Relaxed point defects in CdSb2O6 (P312)

Each is one defect in a periodic cell, named by the atoms that it adds and removes. Nearby atoms may have rearranged, and its site needn't be the most stable one. Unless it was free, the lattice is the bulk crystal's, which may come from another functional.

Cd in place of one O atom (Cd9O47Sb16, charge +3, atomic moments summing to 0.7 μB), loosely relaxed in r2SCAN:
72
Lattice="0 0 9.6716 10.3862 0 0 5.1931 8.9947 0" pbc="T T T"
Sb 15.563 8.987 0.007
Cd 12.58 6.707 0.266
O 9.573 1.359 1.225
O 14.593 7.556 1.201
O 6.789 8.887 1.174
O 4.626 1.423 1.29
O 6.85 3.233 1.321
O 4.193 4.298 1.287
O 12.046 2.994 1.395
O 9.471 4.226 1.374
O 7.045 6.011 1.438
O 9.392 7.555 1.374
O 12.162 8.741 1.392
Sb 10.386 2.738 2.438
Sb 5.228 2.959 2.384
Sb 12.938 4.455 2.428
Sb 10.389 8.873 2.427
Sb 7.867 4.514 2.49
Sb 7.589 7.593 2.468
Sb 13.323 7.83 2.756
O 13.75 6.05 3.391
O 8.685 8.896 3.449
O 5.867 1.425 3.474
O 8.763 3.054 3.502
O 3.614 3.228 3.504
O 6.203 4.241 3.53
O 11.289 4.327 3.461
O 8.441 6.068 3.55
O 11.481 7.595 3.515
O 11.227 1.483 3.734
O 6.004 7.66 3.694
O 8.84 0.192 3.82
Cd 2.865 1.661 4.846
Cd 5.225 5.712 4.834
Sb 0.116 0.08 4.929
Cd 7.561 1.712 4.913
Cd 10.357 5.961 4.881
O 14.759 7.61 5.907
O 6.899 8.988 6.047
O 9.625 1.418 6.091
O 6.74 3.255 6.131
O 4.163 4.258 6.143
O 12.381 6.064 6.107
O 4.581 1.436 6.159
O 12.001 3.057 6.239
O 9.462 4.286 6.201
O 6.972 6.043 6.221
O 9.353 7.566 6.225
O 12.078 8.901 6.184
Sb 13.217 7.619 7.101
Sb 7.797 4.513 7.208
Sb 12.907 4.517 7.212
Sb 10.366 2.8 7.303
Sb 5.149 2.958 7.273
Sb 7.583 7.595 7.269
Sb 10.371 8.882 7.253
O 13.798 6.04 8.245
O 8.704 3.09 8.305
O 11.289 4.36 8.35
O 11.451 7.545 8.261
O 8.684 8.842 8.325
O 5.805 1.422 8.351
O 3.523 3.217 8.355
O 6.194 4.212 8.357
O 8.272 6.036 8.355
O 5.999 7.614 8.506
O 11.119 1.459 8.576
O 13.888 8.837 8.567
Cd 9.951 5.814 9.618
Cd 2.814 1.567 9.671
Cd 7.577 1.647 9.651
Cd 5.385 5.713 9.667

Cd in place of one Sb atom (Cd9O48Sb15, charge -3), loosely relaxed in r2SCAN:
72
Lattice="0 0 9.6716 10.3862 0 0 5.1931 8.9947 0" pbc="T T T"
Cd 2.842 1.614 0.018
Cd 7.539 1.599 0.022
Cd 5.247 5.779 0.073
Cd 10.374 6.007 0.075
O 1.565 0.17 1.004
O 9.563 1.469 1.122
O 14.728 7.637 1.15
O 9.569 7.664 1.211
O 4.626 1.484 1.308
O 6.861 3.17 1.342
O 9.549 4.242 1.324
O 4.195 4.258 1.311
O 7.073 5.841 1.252
O 12.379 6.058 1.334
O 12.069 3.058 1.385
O 12.158 8.918 1.428
Sb 10.393 2.749 2.399
Sb 5.242 2.972 2.418
Sb 12.941 4.523 2.418
Sb 7.898 4.565 2.404
Sb 13.202 7.614 2.436
Cd 7.504 7.658 2.42
Sb 10.379 8.868 2.428
O 8.744 3.002 3.408
O 5.876 1.468 3.494
O 3.605 3.236 3.526
O 6.224 4.249 3.527
O 11.329 4.24 3.5
O 13.772 6.01 3.452
O 11.486 7.601 3.508
O 8.538 5.871 3.617
O 8.861 8.945 3.579
O 11.138 1.417 3.687
O 13.896 8.973 3.713
O 5.826 7.552 3.832
Cd 2.812 1.562 4.76
Cd 7.577 1.665 4.812
Cd 5.215 5.724 4.818
Cd 10.373 6.001 4.761
Sb 15.534 8.97 4.859
O 9.586 1.452 5.978
O 6.795 8.97 6.03
O 14.655 7.63 6.068
O 4.567 1.498 6.153
O 12.042 3.074 6.208
O 6.799 3.247 6.161
O 4.165 4.314 6.164
O 9.464 4.286 6.175
O 12.28 6.082 6.191
O 9.343 7.618 6.194
O 12.084 8.933 6.242
O 6.975 6.03 6.255
Sb 10.362 2.801 7.223
Sb 10.361 8.921 7.24
Sb 5.171 3.009 7.253
Sb 12.892 4.549 7.255
Sb 7.843 4.553 7.265
Sb 7.576 7.62 7.253
Sb 13.142 7.615 7.283
O 5.781 1.481 8.346
O 8.693 3.056 8.266
O 3.54 3.23 8.345
O 11.258 4.313 8.316
O 13.746 6.024 8.299
O 8.46 6.087 8.31
O 11.406 7.649 8.328
O 8.651 8.935 8.25
O 11.107 1.483 8.439
O 6.18 4.288 8.352
O 6.016 7.619 8.476
O 13.921 8.959 8.529
Sb 10.384 0.05 9.647

Cd in place of one Sb atom (Cd9O48Sb15, charge -2, atomic moments summing to 0.9 μB), loosely relaxed in r2SCAN:
72
Lattice="0 0 9.6716 10.3862 0 0 5.1931 8.9947 0" pbc="T T T"
Cd 2.831 1.616 0.009
Cd 7.552 1.616 0.007
Cd 5.215 5.778 0.042
Cd 10.385 5.991 0.047
O 1.581 0.141 1.026
O 9.57 1.467 1.127
O 14.731 7.631 1.149
O 9.545 7.65 1.233
O 4.632 1.485 1.297
O 6.847 3.206 1.328
O 9.527 4.249 1.337
O 4.191 4.274 1.316
O 7.037 5.878 1.319
O 12.363 6.067 1.336
O 12.064 3.064 1.379
O 12.164 8.922 1.413
Sb 10.401 2.746 2.401
Sb 5.223 2.982 2.417
Sb 7.897 4.531 2.435
Sb 12.927 4.529 2.417
Cd 7.562 7.627 2.418
Sb 13.208 7.609 2.432
Sb 10.41 8.886 2.402
O 8.743 2.993 3.423
O 5.843 1.464 3.505
O 3.589 3.228 3.518
O 6.225 4.24 3.538
O 11.315 4.247 3.5
O 13.768 6.01 3.453
O 11.471 7.615 3.498
O 8.814 8.957 3.517
O 8.537 5.897 3.603
O 11.145 1.416 3.684
O 13.903 8.966 3.707
O 5.862 7.552 3.81
Cd 2.796 1.589 4.792
Cd 7.57 1.646 4.829
Cd 5.208 5.734 4.826
Cd 10.392 5.999 4.789
Sb 15.545 8.967 4.852
O 9.595 1.448 5.973
O 6.805 8.966 6.02
O 4.567 1.492 6.149
O 14.666 7.627 6.059
O 12.04 3.075 6.209
O 6.801 3.244 6.161
O 4.165 4.308 6.161
O 9.466 4.289 6.172
O 12.286 6.084 6.191
O 9.344 7.625 6.184
O 12.086 8.928 6.241
O 6.983 6.03 6.25
Sb 10.364 2.795 7.224
Sb 10.366 8.92 7.244
Sb 5.174 3.009 7.254
Sb 12.893 4.549 7.254
Sb 7.845 4.551 7.263
Sb 7.578 7.617 7.253
Sb 13.147 7.617 7.281
O 5.784 1.482 8.346
O 8.699 3.057 8.265
O 3.544 3.232 8.346
O 11.261 4.306 8.316
O 13.744 6.026 8.297
O 8.456 6.083 8.322
O 11.405 7.647 8.334
O 8.655 8.927 8.255
O 11.115 1.475 8.448
O 6.185 4.293 8.358
O 6.024 7.612 8.487
O 13.93 8.956 8.531
Sb 10.392 0.044 9.654

Sb in place of one O atom (Cd8O47Sb17, charge +1), loosely relaxed in r2SCAN:
72
Lattice="0 0 9.6716 10.3862 0 0 5.1931 8.9947 0" pbc="T T T"
Cd 5.411 5.746 0.045
Cd 9.582 5.865 0.111
Sb 12.129 6.354 0.382
O 6.898 8.904 1.132
O 9.648 1.38 1.167
O 4.533 7.612 1.16
O 4.324 4.273 1.269
O 4.615 1.486 1.359
O 6.892 3.234 1.382
O 9.47 4.142 1.393
O 7.211 5.999 1.386
O 9.361 7.725 1.38
O 1.736 2.832 1.462
O 7.005 0.219 1.586
Sb 12.947 4.502 2.314
Sb 10.446 2.697 2.44
Sb 5.245 3.011 2.43
Sb 13.328 7.762 2.424
Sb 7.917 4.485 2.544
Sb 7.64 7.621 2.465
Sb 10.428 8.964 2.486
O 13.778 6.088 3.379
O 11.457 7.548 3.381
O 8.801 2.994 3.516
O 3.632 3.351 3.523
O 11.318 4.236 3.47
O 8.529 6.069 3.526
O 8.704 8.9 3.514
O 5.724 1.515 3.64
O 6.258 4.287 3.572
O 0.826 1.388 3.714
O 6.072 7.592 3.687
O 14.018 8.983 3.755
Cd 2.844 1.705 4.744
Cd 7.591 1.635 4.814
Cd 5.106 5.721 4.769
Cd 10.467 5.96 4.795
Sb 5.261 8.989 4.866
O 9.611 1.377 6.021
O 4.389 7.586 6.018
O 6.872 8.98 5.981
O 6.716 3.195 6.095
O 9.464 4.251 6.096
O 6.969 6.028 6.105
O 12.081 8.927 6.132
O 4.492 1.495 6.186
O 12.023 3.054 6.17
O 4.167 4.372 6.248
O 12.394 6.102 6.2
O 9.387 7.587 6.156
Sb 7.796 4.494 7.091
Sb 10.365 2.757 7.222
Sb 12.855 4.498 7.237
Sb 7.587 7.591 7.162
Sb 13.199 7.693 7.177
Sb 10.367 8.928 7.201
Sb 5.142 2.995 7.286
O 8.684 3.067 8.207
O 8.3 6.026 8.19
O 5.784 1.463 8.344
O 6.214 4.273 8.312
O 11.225 4.262 8.277
O 11.513 7.737 8.274
O 8.683 8.818 8.266
O 3.512 3.234 8.372
O 11.177 1.442 8.49
O 13.528 6.049 8.519
O 6.065 7.601 8.459
O 13.966 8.906 8.545
Sb 0.077 0.006 9.648
Cd 7.606 1.682 9.648
Cd 2.884 1.543 9.667

Sb in place of one O atom (Cd8O47Sb17, charge +3), loosely relaxed in r2SCAN:
72
Lattice="0 0 9.6716 10.3862 0 0 5.1931 8.9947 0" pbc="T T T"
Cd 2.789 1.619 0.037
Cd 7.588 1.708 0.019
Cd 5.397 5.688 0.025
Sb 5.202 8.971 0.043
Sb 12.637 7.13 0.108
O 14.519 7.495 1.133
O 9.58 1.344 1.211
O 6.802 8.872 1.179
O 4.634 1.421 1.265
O 6.82 3.25 1.305
O 4.22 4.33 1.3
O 12.053 3.036 1.407
O 9.463 4.205 1.365
O 7.065 6.007 1.431
O 9.403 7.559 1.385
O 12.183 8.76 1.432
Sb 10.421 2.75 2.443
Sb 5.182 2.982 2.371
Sb 10.374 8.897 2.437
Sb 7.863 4.489 2.474
Sb 12.915 4.6 2.464
Sb 7.609 7.574 2.472
Sb 13.261 7.581 2.916
O 5.845 1.443 3.463
O 8.757 3.014 3.459
O 3.576 3.243 3.475
O 6.234 4.189 3.538
O 11.255 4.249 3.538
O 8.673 8.898 3.451
O 8.421 6.04 3.554
O 11.386 7.609 3.584
O 11.209 1.443 3.714
O 6.023 7.638 3.674
O 8.799 0.077 3.821
O 3.502 5.984 3.768
Cd 2.841 1.674 4.793
Sb 0.11 0.056 4.889
Cd 7.568 1.755 4.85
Cd 5.378 5.673 4.872
Cd 10.296 5.911 4.854
O 4.443 7.597 5.953
O 6.888 8.977 6.03
O 9.604 1.378 6.083
O 4.573 1.519 6.117
O 6.765 3.284 6.144
O 12.312 6.017 6.091
O 12.06 8.935 6.076
O 12.02 3.008 6.243
O 4.173 4.314 6.193
O 9.464 4.251 6.193
O 9.344 7.603 6.196
O 7.03 6.052 6.255
Sb 13.177 7.601 6.895
Sb 7.837 4.523 7.243
Sb 12.89 4.481 7.215
Sb 10.341 8.963 7.167
Sb 10.366 2.763 7.275
Sb 5.17 2.999 7.279
Sb 7.597 7.623 7.285
O 11.439 7.614 8.146
O 13.712 6.111 8.224
O 5.852 1.436 8.302
O 8.72 3.065 8.305
O 11.275 4.307 8.325
O 8.687 8.911 8.297
O 3.546 3.236 8.377
O 6.228 4.232 8.375
O 8.354 6.063 8.361
O 11.084 1.402 8.549
O 5.991 7.602 8.517
O 13.737 8.655 8.66
Cd 10.038 5.78 9.669

Sb in place of one O atom (Cd8O47Sb17, charge +5), loosely relaxed in r2SCAN:
72
Lattice="0 0 9.6716 10.3862 0 0 5.1931 8.9947 0" pbc="T T T"
Cd 5.409 5.661 0.039
Sb 5.226 8.993 0.025
Sb 12.692 7.088 0.103
O 9.561 1.331 1.215
O 14.514 7.531 1.188
O 6.802 8.899 1.186
O 4.621 1.434 1.29
O 6.823 3.283 1.304
O 4.143 4.298 1.35
O 12.052 3.017 1.413
O 9.452 4.188 1.362
O 7.044 6.016 1.447
O 9.395 7.555 1.368
O 12.194 8.755 1.367
Sb 10.371 2.732 2.428
Sb 5.252 2.939 2.399
Sb 10.357 8.88 2.419
Sb 7.869 4.519 2.494
Sb 7.594 7.589 2.47
Sb 2.584 4.351 2.552
Sb 13.287 7.803 2.833
O 5.922 1.391 3.443
O 11.274 4.36 3.443
O 13.714 6.01 3.374
O 8.763 3.052 3.496
O 6.221 4.213 3.543
O 11.455 7.591 3.495
O 8.681 8.886 3.461
O 3.672 3.162 3.589
O 8.43 6.069 3.556
O 11.229 1.505 3.73
O 5.981 7.664 3.66
O 8.833 0.202 3.818
Cd 5.298 5.691 4.826
Sb 0.135 0.09 4.903
Cd 2.869 1.585 4.882
Cd 7.57 1.764 4.92
Cd 10.297 5.964 4.881
O 4.392 7.577 5.839
O 9.603 1.36 6.114
O 6.743 3.296 6.135
O 12.352 6.015 6.071
O 12.047 8.904 6.136
O 6.886 8.969 6.054
O 4.61 1.488 6.151
O 12.009 3.016 6.22
O 4.174 4.327 6.192
O 9.461 4.267 6.176
O 6.995 6.062 6.237
O 9.367 7.593 6.242
Sb 13.2 7.584 6.901
Sb 7.819 4.534 7.216
Sb 12.887 4.468 7.207
Sb 10.347 8.94 7.241
Sb 10.36 2.787 7.269
Sb 5.17 2.994 7.286
Sb 7.589 7.601 7.296
O 11.459 7.541 8.249
O 5.843 1.428 8.346
O 8.717 3.088 8.288
O 11.279 4.324 8.325
O 13.71 6.1 8.258
O 8.676 8.882 8.326
O 3.545 3.24 8.375
O 6.225 4.219 8.38
O 8.312 6.052 8.368
O 5.964 7.596 8.519
O 11.087 1.436 8.558
O 13.747 8.61 8.682
Cd 9.994 5.76 9.647
Cd 2.813 1.6 9.67
Cd 7.602 1.753 9.658

Sb in place of one O atom (Cd8O47Sb17, charge +7), loosely relaxed in r2SCAN:
72
Lattice="0 0 9.6716 10.3862 0 0 5.1931 8.9947 0" pbc="T T T"
Cd 7.773 1.999 0.052
O 1.661 0.01 1.054
O 9.613 1.419 1.183
O 14.76 7.612 1.17
O 4.131 4.203 1.299
O 9.418 4.222 1.332
O 9.453 7.898 1.27
O 6.568 0.038 1.382
O 11.986 3.111 1.403
O 6.966 6.075 1.393
O 12.268 6.198 1.389
O 6.757 3.298 1.462
Sb 12.86 4.573 2.41
Sb 7.353 7.69 2.42
Sb 10.358 2.764 2.461
Sb 7.909 4.666 2.471
Sb 13.307 7.576 2.467
Sb 5.221 3.282 2.635
Sb 10.336 8.749 2.9
O 3.313 0.065 3.348
O 8.582 6.331 3.326
O 5.671 1.529 3.427
O 13.82 5.99 3.439
O 8.74 3.172 3.502
O 11.263 4.289 3.483
O 3.541 3.293 3.566
O 8.712 0.007 3.666
O 11.168 1.425 3.665
O 6.324 4.436 3.692
O 5.935 7.632 3.708
O 11.552 7.581 3.695
Cd 7.629 1.746 4.777
Sb 10.386 0.067 4.858
Cd 2.736 1.744 4.883
Cd 5.135 5.804 4.945
Cd 10.439 5.789 4.886
O 9.244 7.594 5.932
O 9.585 1.454 5.987
O 14.803 7.657 6.004
O 6.864 8.983 6.009
O 4.662 1.535 6.095
O 12.053 3.136 6.182
O 4.22 4.268 6.192
O 9.49 4.287 6.174
O 6.979 5.997 6.242
O 12.224 8.906 6.2
O 6.871 3.143 6.256
O 12.333 6.143 6.256
Sb 10.403 8.827 6.745
Sb 10.407 2.787 7.19
Sb 7.515 7.584 7.235
Sb 13.33 7.603 7.242
Sb 5.24 3.018 7.299
Sb 7.884 4.558 7.261
Sb 12.967 4.551 7.253
O 8.858 3.198 8.324
O 13.791 6.035 8.322
O 8.498 6.152 8.292
O 11.242 7.584 8.27
O 8.926 8.89 8.264
O 11.079 1.378 8.427
O 3.635 3.186 8.369
O 11.418 4.151 8.364
O 5.847 1.296 8.514
O 6.299 4.195 8.454
O 6.018 7.612 8.511
O 13.805 8.934 8.61
Sb 10.331 0.009 9.64
Cd 2.503 1.864 9.575
Cd 10.346 5.54 9.587
Sb 10.497 8.754 9.579
Cd 5.206 5.705 9.661

Sb in place of one O atom (Cd8O47Sb17, charge +2, atomic moments summing to 0.8 μB), loosely relaxed in r2SCAN:
72
Lattice="0 0 9.6716 10.3862 0 0 5.1931 8.9947 0" pbc="T T T"
Cd 7.608 1.751 0.001
Sb 12.756 7.281 0.303
O 4.373 7.479 0.878
O 11.94 8.95 1.117
O 9.592 1.318 1.176
O 6.837 8.899 1.154
O 4.541 1.488 1.289
O 6.79 3.297 1.277
O 12.034 2.964 1.436
O 9.47 4.207 1.356
O 4.194 4.368 1.371
O 7.054 6.014 1.414
O 9.37 7.552 1.355
Sb 10.372 2.693 2.427
Sb 5.189 2.988 2.383
Sb 7.859 4.506 2.449
Sb 7.593 7.588 2.448
Sb 10.363 8.915 2.355
Sb 12.886 4.47 2.525
Sb 13.233 7.526 3.068
O 5.87 1.438 3.418
O 8.702 2.985 3.419
O 8.665 8.906 3.412
O 3.589 3.166 3.51
O 6.23 4.213 3.534
O 8.415 6.045 3.537
O 11.202 4.19 3.554
O 11.289 7.653 3.585
O 11.182 1.418 3.717
O 5.997 7.629 3.673
O 13.664 5.812 3.923
O 8.761 0.064 4.008
Cd 2.846 1.614 4.819
Cd 10.295 5.942 4.835
Sb 0.1 0.047 4.929
Cd 7.546 1.731 4.872
Cd 5.332 5.68 4.853
O 4.444 7.568 6.002
O 6.914 8.965 6.007
O 9.63 1.396 6.117
O 4.599 1.488 6.132
O 6.773 3.283 6.132
O 12.072 8.91 6.138
O 4.177 4.308 6.189
O 9.484 4.256 6.168
O 7.059 6.044 6.21
O 12.256 6.036 6.154
O 9.382 7.614 6.2
O 12.057 3.024 6.253
Sb 13.179 7.58 6.994
Sb 7.855 4.528 7.22
Sb 12.904 4.511 7.243
Sb 10.381 8.944 7.232
Sb 10.392 2.788 7.268
Sb 5.174 2.996 7.264
Sb 7.642 7.609 7.255
O 13.731 6.09 8.238
O 5.849 1.468 8.317
O 8.737 3.081 8.286
O 6.242 4.242 8.347
O 11.287 4.298 8.345
O 8.401 6.05 8.332
O 11.441 7.588 8.253
O 8.702 8.906 8.296
O 3.572 3.263 8.392
O 6.073 7.622 8.434
O 11.126 1.427 8.525
O 13.75 8.711 8.628
Sb 5.263 8.964 9.646
Cd 2.79 1.628 9.668
Cd 5.381 5.678 9.654
Cd 10.112 5.815 9.657

Sb in place of one O atom (Cd8O47Sb17, charge +4, atomic moments summing to 0.8 μB), loosely relaxed in r2SCAN:
72
Lattice="0 0 9.6716 10.3862 0 0 5.1931 8.9947 0" pbc="T T T"
Cd 2.811 1.596 0.019
Cd 7.596 1.736 -0.001
Cd 5.413 5.679 0.039
Sb 5.214 8.985 0.042
Sb 12.665 7.112 0.095
O 9.559 1.322 1.226
O 14.507 7.515 1.178
O 6.803 8.873 1.188
O 4.64 1.418 1.274
O 6.829 3.257 1.317
O 4.213 4.289 1.279
O 12.034 2.955 1.404
O 9.459 4.188 1.375
O 7.062 6.009 1.447
O 9.408 7.552 1.387
O 12.21 8.766 1.414
Sb 10.395 2.726 2.45
Sb 5.207 2.968 2.383
Sb 12.912 4.486 2.412
Sb 10.367 8.893 2.435
Sb 7.867 4.497 2.493
Sb 7.604 7.577 2.483
Sb 13.308 7.772 2.875
O 5.873 1.423 3.462
O 8.754 3.025 3.486
O 3.602 3.244 3.494
O 6.223 4.204 3.546
O 11.265 4.259 3.504
O 13.805 6.049 3.514
O 11.451 7.59 3.513
O 8.682 8.89 3.464
O 8.431 6.05 3.562
O 11.229 1.463 3.734
O 6.006 7.654 3.681
O 8.838 0.189 3.846
Cd 2.861 1.669 4.814
Cd 5.304 5.687 4.826
Cd 10.315 5.913 4.85
Sb 0.144 0.081 4.919
Cd 7.563 1.768 4.896
O 4.421 7.588 5.895
O 9.603 1.366 6.117
O 4.583 1.503 6.133
O 6.746 3.292 6.14
O 12.341 6.018 6.074
O 12.046 8.911 6.102
O 6.91 8.984 6.053
O 12.008 3.015 6.238
O 4.17 4.323 6.19
O 9.458 4.257 6.187
O 6.993 6.057 6.246
O 9.359 7.583 6.218
Sb 13.189 7.593 6.901
Sb 7.821 4.532 7.226
Sb 12.884 4.476 7.212
Sb 10.336 8.946 7.199
Sb 10.359 2.777 7.283
Sb 5.165 2.996 7.283
Sb 7.592 7.607 7.291
O 13.704 6.105 8.248
O 11.442 7.57 8.199
O 5.847 1.426 8.316
O 8.714 3.084 8.3
O 11.275 4.325 8.329
O 8.683 8.886 8.315
O 3.537 3.232 8.368
O 6.222 4.224 8.376
O 8.326 6.055 8.364
O 5.972 7.602 8.522
O 11.083 1.42 8.559
O 13.738 8.625 8.678
Cd 10 5.76 9.668

Sb in place of one O atom (Cd8O47Sb17, charge +6, atomic moments summing to 0.8 μB), loosely relaxed in r2SCAN:
72
Lattice="0 0 9.6716 10.3862 0 0 5.1931 8.9947 0" pbc="T T T"
Cd 7.78 1.928 0.023
Sb 10.307 8.99 0.019
O 6.894 8.975 1.048
O 9.635 1.408 1.176
O 14.769 7.605 1.154
O 4.139 4.166 1.291
O 9.443 4.225 1.315
O 9.484 7.714 1.346
O 12.011 3.092 1.421
O 6.764 3.247 1.421
O 6.985 6.052 1.38
O 12.289 6.142 1.381
O 11.832 8.901 1.463
Sb 7.91 4.626 2.442
Sb 12.88 4.562 2.428
Sb 13.283 7.584 2.424
Sb 7.412 7.657 2.415
Sb 10.369 2.762 2.452
Sb 5.226 3.216 2.605
Sb 10.373 8.681 2.928
O 3.347 0.034 3.359
O 5.692 1.488 3.424
O 13.839 6.002 3.416
O 8.549 6.258 3.376
O 8.735 3.136 3.476
O 11.272 4.278 3.494
O 3.561 3.275 3.571
O 6.312 4.398 3.642
O 11.166 1.423 3.663
O 11.571 7.514 3.75
O 5.96 7.63 3.683
O 13.909 8.985 3.659
Sb 10.377 0.05 4.839
Cd 7.629 1.728 4.795
Cd 2.726 1.731 4.887
Cd 5.163 5.8 4.907
Cd 10.425 5.797 4.902
O 9.595 1.449 5.985
O 9.281 7.628 5.967
O 14.784 7.644 5.996
O 6.845 8.98 5.985
O 4.664 1.549 6.05
O 12.051 3.142 6.204
O 6.854 3.208 6.194
O 4.185 4.32 6.183
O 9.488 4.283 6.169
O 6.998 6.023 6.213
O 12.216 8.901 6.212
O 12.272 6.171 6.327
Sb 10.407 8.877 6.832
Sb 10.398 2.791 7.202
Sb 7.88 4.578 7.25
Sb 7.533 7.605 7.219
Sb 5.231 3.047 7.251
Sb 12.943 4.57 7.281
Sb 13.323 7.624 7.256
O 8.809 8.959 8.214
O 8.815 3.173 8.295
O 13.771 6.058 8.349
O 8.499 6.161 8.281
O 5.858 1.37 8.359
O 11.094 1.397 8.443
O 3.631 3.212 8.353
O 6.277 4.238 8.409
O 11.376 4.184 8.378
O 11.152 7.764 8.425
O 6.022 7.612 8.491
O 13.842 8.956 8.602
Cd 2.533 1.875 9.585
Cd 10.384 5.672 9.621
Sb 15.56 8.993 9.641
Cd 5.202 5.704 9.668

Sb in place of one Cd atom (Cd7O48Sb17, charge +3), loosely relaxed in r2SCAN:
72
Lattice="0 0 9.6716 10.3862 0 0 5.1931 8.9947 0" pbc="T T T"
O 6.815 8.922 1.149
O 9.606 1.425 1.151
O 9.53 4.496 1.184
O 12.077 5.984 1.177
O 9.519 7.448 1.18
O 14.706 7.593 1.152
O 4.604 1.438 1.266
O 12.017 3.007 1.335
O 6.806 3.254 1.269
O 4.136 4.253 1.269
O 6.981 6.047 1.332
O 12.132 8.887 1.332
Sb 12.871 4.5 2.336
Sb 7.843 4.56 2.337
Sb 10.41 8.881 2.333
Sb 10.428 2.701 2.417
Sb 5.181 2.98 2.389
Sb 7.502 7.576 2.42
Sb 13.195 7.671 2.421
O 8.742 3.083 3.296
O 13.704 6.017 3.294
O 8.681 8.844 3.293
O 11.26 4.26 3.437
O 8.439 6.077 3.437
O 11.427 7.608 3.433
O 5.788 1.437 3.477
O 3.544 3.231 3.478
O 6.214 4.277 3.478
O 11.185 1.409 3.7
O 6.005 7.569 3.697
O 13.931 8.972 3.7
Cd 2.847 1.631 4.823
Cd 7.52 1.634 4.827
Cd 5.179 5.683 4.825
Cd 10.375 5.981 4.825
Sb 15.568 8.982 4.833
O 9.566 1.408 5.967
O 14.74 7.567 5.961
O 6.821 8.967 5.96
O 4.572 1.439 6.178
O 6.82 3.225 6.179
O 4.153 4.278 6.177
O 9.49 4.26 6.217
O 12.311 6.074 6.214
O 9.326 7.605 6.218
O 12.01 3.081 6.358
O 7.046 6.016 6.359
O 12.07 8.844 6.36
Sb 10.324 2.707 7.243
Sb 13.24 7.572 7.24
Sb 7.561 7.666 7.239
Sb 5.181 2.979 7.266
Sb 7.879 4.497 7.316
Sb 12.909 4.559 7.315
Sb 10.339 8.882 7.317
O 8.735 3.011 8.325
O 13.767 6.044 8.325
O 8.623 8.884 8.324
O 5.759 1.436 8.388
O 3.558 3.254 8.387
O 6.229 4.252 8.386
O 11.143 1.428 8.51
O 11.217 4.494 8.466
O 8.672 5.988 8.473
O 11.238 7.448 8.468
O 6.046 7.593 8.506
O 13.935 8.919 8.509
Cd 2.815 1.614 9.662
Cd 7.55 1.616 9.661
Cd 5.182 5.715 9.662
Sb 10.376 5.977 9.664
Sb 15.568 8.979 9.665
